Relaxed crystal structures

TiNiGe (Pnma), relaxed in PBE:
{"group": "Pnma", "cell": {"a": 6.261, "b": 3.753, "c": 7.166}, "sites": [["Ti", "4c", 0.0258, 0.25, 0.6868], ["Ni", "4c", 0.1386, 0.25, 0.0595], ["Ge", "4c", 0.7568, 0.25, 0.1212]]}

Ti4Ni5Ge4 (P-43m), relaxed in PBE:
{"group": "P-43m", "cell": {"a": 5.731}, "sites": [["Ni", "1a", 0, 0, 0], ["Ni", "1b", 0.5, 0.5, 0.5], ["Ni", "3d", 0.5, 0, 0], ["Ti", "4e", 0.2579, 0.2579, 0.2579], ["Ge", "4e", 0.749, 0.749, 0.749]]}

Ti6Ni7Ge6 (Cm), no spin, relaxed in PBE:
{"group": "Cm", "cell": {"a": 6.98, "b": 12.127, "c": 6.981, "beta": 109.23}, "sites": [["Ni", "2a", 0, 0, 0], ["Ni", "2a", 0.7564, 0, 0.2539], ["Ni", "4b", 0.7539, 0.3342, 0.2629], ["Ni", "2a", 0.2492, 0, 0.7649], ["Ni", "4b", 0.7549, 0.1647, 0.7581], ["Ti", "2a", 0.1336, 0, 0.3976], ["Ti", "4b", 0.129, 0.3339, 0.3835], ["Ti", "2a", 0.6145, 0, 0.88], ["Ti", "4b", 0.1337, 0.1735, 0.8834], ["Ge", "2a", 0.874, 0, 0.625], ["Ge", "4b", 0.8784, 0.3326, 0.6346], ["Ge", "2a", 0.3833, 0, 0.1401], ["Ge", "4b", 0.8794, 0.1686, 0.1377]]}

Ti2Ni2GeSi (Pmc21), relaxed in PBE:
{"group": "Pmc2_1", "cell": {"a": 3.705, "b": 7.104, "c": 6.211}, "sites": [["Ti", "2a", 0, 0.432, 0.024], ["Ni", "2a", 0, 0.8176, 0.1338], ["Si", "2a", 0, 0.8717, 0.7604], ["Ti", "2b", 0.5, 0.0661, 0.9749], ["Ni", "2b", 0.5, 0.6979, 0.8536], ["Ge", "2b", 0.5, 0.6274, 0.2368]]}

ScNbNi2Si2 (Pmc21), no spin, relaxed in PBE:
{"group": "Pmc2_1", "cell": {"a": 3.755, "b": 7.209, "c": 6.296}, "sites": [["Sc", "2a", 0, 0.4308, 0.018], ["Ni", "2a", 0, 0.8113, 0.1369], ["Si", "2a", 0, 0.8765, 0.7683], ["Nb", "2b", 0.5, 0.0628, 0.975], ["Ni", "2b", 0.5, 0.6869, 0.8505], ["Si", "2b", 0.5, 0.6442, 0.2249]]}
